Relaxed structures: Rh(001) on Sc2Si2O7(111) (thortveitite structure)

The metal film is strained to fit the substrate, and the learned potential PET-MAD placed it. DFT then relaxed the substrate's upper half and the film's two nearest planes, with the rest of the film rigid.

The interface (42 O, 44 Rh, 12 Sc and 12 Si atoms), relaxed in r2SCAN+rVV10:
110
Lattice="4.5865 7.5202 0 -6.0973 7.5202 0 0 0 26.8084" pbc="T T F"
O -4.269 7.024 5.5
O 1.073 7.024 5.5
O 0.231 3.629 5.749
O -0.524 11.15 5.749
Sc -3.671 4.913 6.073
Sc 1.671 4.913 6.073
O -1.852 8.841 6.229
O 3.49 8.841 6.229
Si -3.128 7.785 6.412
Si 2.214 7.785 6.412
O -2.317 3.629 6.473
O -3.072 11.149 6.473
Si -0.884 2.968 6.692
O -2.225 6.455 6.745
O 3.117 6.454 6.745
Si -1.64 10.488 6.692
Sc -5.749 7.149 7.118
Sc -0.407 7.149 7.118
O -4.136 8.476 7.489
O 1.205 8.476 7.489
O 0.691 5.547 7.778
O -0.064 13.067 7.778
O -0.398 2.961 8.275
O -1.153 10.481 8.275
O -0.147 0.275 9.023
O -0.903 7.796 9.023
Sc -4.848 9.473 9.075
Sc 0.494 9.473 9.075
O -3.136 3.898 9.331
O 2.205 3.898 9.331
Si -4.029 5.262 9.255
Si 1.313 5.262 9.255
O -3.083 6.495 9.672
O 2.259 6.495 9.672
Si -2.116 7.711 10.087
Si 3.252 7.687 10.11
O -3.024 9.062 10.124
Sc -1.354 3.455 10.202
O -0.004 5.106 10.21
O 2.33 9.037 10.187
Sc -2.102 10.974 10.184
O -0.729 12.622 10.251
O 0.325 2.351 10.935
O -0.436 9.841 10.955
O 3.945 7.36 11.546
O -1.513 7.387 11.551
O -1.926 4.347 11.991
O -2.67 11.86 11.963
Sc -0.34 5.79 12.125
Sc -1.055 13.227 12.204
Si 0.625 2.47 12.535
O 1.554 6.35 12.497
Si -0.159 9.893 12.568
O 0.95 4.064 12.774
O -3.779 6.211 12.786
O 0.178 11.473 12.859
Si 2.353 4.993 13.05
Sc 2.725 7.958 13.148
O -4.267 9.121 13.148
Sc -2.69 7.895 13.219
O 0.999 8.961 13.194
Si -2.914 4.824 13.253
O -0.723 2.149 13.38
O -1.507 9.527 13.39
O -1.474 6.046 13.806
O 3.66 6.032 13.783
Rh -0.585 2.918 15.389
Rh 2.658 4.98 15.398
Rh 0.907 8.556 15.419
Rh -4.124 9.858 15.413
Rh -2.97 3.86 15.45
Rh 0.175 5.802 15.493
Rh -1.583 9.254 15.469
Rh -2.357 6.497 15.598
Rh -4.818 7.158 15.623
Rh -0.901 11.925 15.57
Rh 3.405 7.817 15.673
Rh 1.102 4.081 17.254
Rh -1.389 4.668 17.339
Rh 1.744 6.777 17.328
Rh -0.688 7.567 17.333
Rh 2.464 9.505 17.341
Rh -2.524 10.845 17.335
Rh 0.428 1.427 17.365
Rh -3.894 5.437 17.387
Rh -3.196 8.192 17.36
Rh -0.004 10.257 17.359
Rh -1.829 13.582 17.375
Rh -0.508 3.04 19.22
Rh -3.005 3.724 19.22
Rh 2.685 5.091 19.22
Rh 0.188 5.775 19.22
Rh -2.308 6.459 19.22
Rh -4.805 7.142 19.22
Rh 3.382 7.826 19.22
Rh 0.885 8.51 19.22
Rh -1.612 9.193 19.22
Rh -4.109 9.877 19.22
Rh -0.915 11.928 19.22
Rh 0.392 1.331 21.114
Rh 1.089 4.066 21.114
Rh -1.408 4.75 21.114
Rh -3.905 5.433 21.114
Rh 1.785 6.8 21.114
Rh -0.712 7.484 21.114
Rh -3.209 8.168 21.114
Rh 2.482 9.535 21.114
Rh -0.015 10.219 21.114
Rh -2.512 10.902 21.114
Rh -1.815 13.637 21.114

The substrate's slab alone (42 O, 12 Sc and 12 Si atoms), relaxed in r2SCAN+rVV10:
66
Lattice="4.5865 7.5202 0 -6.0973 7.5202 0 0 0 26.8084" pbc="T T F"
O -4.269 7.024 5.5
O 1.073 7.024 5.5
O 0.231 3.629 5.749
O -0.524 11.15 5.749
Sc -3.671 4.913 6.073
Sc 1.671 4.913 6.073
O -1.852 8.841 6.229
O 3.49 8.841 6.229
Si -3.128 7.785 6.412
Si 2.214 7.785 6.412
O -2.317 3.629 6.473
O -3.072 11.149 6.473
Si -0.884 2.968 6.692
O -2.225 6.455 6.745
O 3.117 6.454 6.745
Si -1.64 10.488 6.692
Sc -5.749 7.149 7.118
Sc -0.407 7.149 7.118
O -4.136 8.476 7.489
O 1.205 8.476 7.489
O 0.691 5.547 7.778
O -0.064 13.067 7.778
O -0.398 2.961 8.275
O -1.153 10.481 8.275
O -0.147 0.275 9.023
O -0.903 7.796 9.023
Sc -4.848 9.473 9.075
Sc 0.494 9.473 9.075
O -3.136 3.898 9.331
O 2.205 3.898 9.331
Si -4.029 5.262 9.255
Si 1.313 5.262 9.255
O -3.083 6.495 9.672
O 2.259 6.495 9.672
Sc -1.328 3.432 10.147
Si -2.117 7.703 10.085
Si 3.225 7.703 10.085
O -3.003 9.061 10.067
O 2.339 9.061 10.067
Sc -2.083 10.952 10.147
O 0.026 5.114 10.26
O -0.729 12.634 10.26
O 0.342 2.437 11.008
O -0.414 9.957 11.008
O -1.494 7.367 11.55
O 3.847 7.367 11.55
O -2.023 4.391 11.81
O -2.779 11.912 11.81
Sc -0.432 5.73 12.193
Sc -1.187 13.25 12.193
O -3.938 6.417 12.511
O 1.404 6.416 12.511
Si 0.763 2.411 12.615
Si 0.007 9.931 12.615
Si -3.04 5.09 12.872
Si 2.302 5.09 12.872
O -3.949 9.202 12.892
O 1.393 9.202 12.892
O 1.016 4.05 13.07
O 0.26 11.57 13.07
Sc -2.536 7.972 13.236
Sc 2.806 7.972 13.236
O -0.409 1.812 13.53
O -1.164 9.332 13.53
O -1.917 5.862 13.799
O 3.425 5.862 13.799

The strained film alone (44 Rh atoms), relaxed in r2SCAN+rVV10:
44
Lattice="4.5865 7.5202 0 -6.0973 7.5202 0 0 0 26.8084" pbc="T T F"
Rh 1.438 2.937 15.818
Rh -1.058 3.621 15.818
Rh 2.135 5.672 15.818
Rh -0.362 6.356 15.818
Rh -2.859 7.039 15.818
Rh -5.355 7.723 15.818
Rh 2.832 8.407 15.818
Rh 0.335 9.09 15.818
Rh -2.162 9.774 15.818
Rh 1.031 11.825 15.818
Rh -1.465 12.509 15.818
Rh -0.162 1.914 17.628
Rh 0.535 4.649 17.628
Rh -1.962 5.333 17.628
Rh -4.459 6.016 17.628
Rh 3.728 6.7 17.628
Rh 1.231 7.384 17.628
Rh -1.265 8.067 17.628
Rh -3.762 8.751 17.628
Rh 1.928 10.118 17.628
Rh -0.569 10.802 17.628
Rh -3.066 11.486 17.628
Rh 1.435 2.94 19.494
Rh -1.062 3.624 19.494
Rh 2.131 5.675 19.494
Rh -0.366 6.359 19.494
Rh -2.863 7.042 19.494
Rh -5.359 7.726 19.494
Rh 2.828 8.41 19.494
Rh 0.331 9.093 19.494
Rh -2.166 9.777 19.494
Rh 1.027 11.828 19.494
Rh -1.469 12.512 19.494
Rh -0.162 1.915 21.388
Rh 0.534 4.649 21.388
Rh -1.962 5.333 21.388
Rh -4.459 6.017 21.388
Rh 3.728 6.7 21.388
Rh 1.231 7.384 21.388
Rh -1.266 8.068 21.388
Rh -3.763 8.751 21.388
Rh 1.927 10.119 21.388
Rh -0.569 10.802 21.388
Rh -3.066 11.486 21.388
